Relaxed structures from a DFT study of interstitial Ta in Si3N4 (P63/m)

They can include metastable forms, forms that only their symmetry keeps from distorting, and reference structures, such as a clean host or a free molecule. Many lattices were held, and may come from another functional. Learned potentials proposed many of the starting structures, and made any amorphous part.

A supercell with the defect (96 N, 72 Si and 1 Ta atoms, charge +3, net moment 2 μB), relaxed in HSE06:
169
Lattice="0 -13.173 0 11.4082 -6.5865 0 -3.8027 6.5865 11.6245" pbc="T T T"
N 8.625 -15.347 0.726
Si 5.395 -14.693 0.729
Si 10.027 -14.327 0.729
N 5.213 -12.969 0.726
N 1.378 -11.198 0.716
N 8.979 -11.203 0.726
Si -0.209 -10.499 0.714
Si 7.394 -10.499 0.729
N 0 -8.783 0.719
N 4.822 -8.76 0.74
N 7.606 -8.782 0.719
Si 1.589 -8.108 0.743
Si 9.197 -8.106 0.714
Si 6.227 -7.743 0.743
N 1.411 -6.383 0.74
N 9.009 -6.381 0.716
N 5.175 -4.617 0.74
Si 3.592 -3.908 0.743
N 1.021 -2.181 0.716
N 3.802 -2.195 0.719
Si 2.421 -1.155 0.714
N 10.389 -17.586 2.166
Si 7.817 -15.847 2.178
N 6.232 -15.143 2.18
N 2.392 -13.377 2.166
N 9.998 -13.377 2.18
Si 5.184 -12.019 2.178
Si 2.214 -11.652 2.163
Si 9.816 -11.653 2.178
N 3.803 -10.976 2.187
N 6.586 -10.999 2.18
Si 4.013 -9.261 2.192
N 2.425 -8.561 2.19
N 10.036 -8.556 2.166
N 6.202 -6.792 2.19
Si 1.382 -5.431 2.192
Si 8.983 -5.43 2.163
Si 6.014 -5.067 2.192
N 0.001 -4.391 2.187
N 2.782 -4.406 2.19
N 7.605 -4.391 2.187
Si 0.21 -2.678 2.163
N 8.63 -15.36 3.635
Si 5.401 -14.69 3.628
Si 10.021 -14.323 3.628
N 5.198 -12.967 3.635
N 1.368 -11.209 3.625
N 8.987 -11.192 3.635
Si -0.209 -10.488 3.6
Si 7.394 -10.506 3.628
N -0.004 -8.779 3.64
N 4.819 -8.759 3.646
N 7.605 -8.788 3.64
Si 1.588 -8.106 3.636
Si 9.187 -8.111 3.6
Si 6.226 -7.745 3.636
N 1.414 -6.381 3.646
N 9.024 -6.384 3.625
N 5.176 -4.62 3.646
Si 3.594 -3.909 3.636
N 1.017 -2.167 3.625
N 3.807 -2.193 3.641
Si 2.43 -1.161 3.6
Si 2.219 -11.658 5.049
Si 8.986 -5.422 5.049
Si 0.203 -2.68 5.049
Si 5.175 -12.021 5.081
N 3.787 -10.974 5.111
N 6.581 -11.008 5.086
Si 4.008 -9.255 5.088
N 2.411 -8.582 5.096
N -1.415 -6.782 5.086
N 6.227 -6.795 5.096
Si 1.389 -5.43 5.088
Si -1.589 -5.058 5.081
Si 6.011 -5.074 5.088
N 0.011 -4.379 5.111
N 2.77 -4.383 5.096
N 7.61 -4.406 5.111
Si 7.823 -2.681 5.081
N -1.374 -1.96 5.072
N 6.242 -1.97 5.086
N 2.381 -0.21 5.073
N -1.01 2.169 5.072
N 8.651 -15.382 6.539
N 5.169 -12.974 6.539
N 8.996 -11.163 6.539
Si 7.385 -10.519 6.532
Si -0.247 -10.424 6.502
N 0.002 -8.758 6.548
N 7.584 -8.793 6.548
N 4.81 -8.748 6.543
Si 9.151 -8.175 6.502
Si 1.607 -8.092 6.542
Si -1.393 -7.723 6.532
Si 6.205 -7.736 6.542
N 1.426 -6.378 6.543
N 5.171 -4.633 6.543
Si 3.597 -3.932 6.542
N 3.823 -2.209 6.548
Si 5.417 -1.519 6.532
Si 2.505 -1.16 6.503
N 1.278 -11.344 6.556
N 9.185 -6.394 6.555
N 0.945 -2.021 6.556
Ta 0 0 7.266
Si 5.204 -12.024 7.989
N 3.825 -10.967 7.983
N 6.598 -11.011 7.988
Si 4.024 -9.241 7.999
N 2.412 -8.597 7.992
N -1.426 -6.795 7.988
N 6.239 -6.786 7.992
Si 1.394 -5.451 7.999
Si -1.606 -5.081 7.989
Si 5.991 -5.068 7.999
N -0.002 -4.415 7.983
N 2.758 -4.378 7.992
N 7.586 -4.377 7.983
Si 0.248 -2.749 8.028
Si 7.811 -2.654 7.989
N 6.237 -1.954 7.988
N -1.278 -1.829 7.975
N 2.224 -0.192 7.976
Si -2.504 1.16 8.027
Si 2.257 1.589 8.028
N -0.944 2.021 7.975
Si 7.4 -10.505 9.442
N -0.01 -8.794 9.419
N 4.828 -8.752 9.445
N 7.621 -8.786 9.419
Si 1.589 -8.115 9.45
Si -1.389 -7.743 9.443
Si 6.234 -7.739 9.45
N 1.415 -6.391 9.445
N -2.41 -4.591 9.435
N 5.166 -4.616 9.445
Si 3.585 -3.906 9.45
N 3.798 -2.181 9.42
Si 5.397 -1.512 9.442
N 5.181 0.208 9.435
N -2.771 4.383 9.435
N 1.011 -2.17 9.459
Si -2.219 -1.516 9.481
Si 2.422 -1.164 9.482
N -2.381 0.209 9.457
N 1.374 1.96 9.459
Si -0.202 2.68 9.482
Si 5.182 -12.015 10.894
N 3.803 -10.972 10.89
N 6.589 -11.001 10.884
Si 4.015 -9.254 10.903
N 2.421 -8.568 10.896
N -1.414 -6.792 10.885
N 6.21 -6.793 10.896
Si 1.387 -5.436 10.902
Si -1.588 -5.067 10.894
Si 6.007 -5.069 10.902
N 0.005 -4.394 10.89
N 2.778 -4.4 10.896
N 7.601 -4.393 10.89
Si 0.21 -2.685 10.931
Si 7.814 -2.678 10.894
N -1.367 -1.964 10.905
N 6.232 -1.966 10.884
N 2.385 -0.203 10.906
Si -2.43 1.161 10.93
Si 2.221 1.524 10.931
N -1.016 2.166 10.905
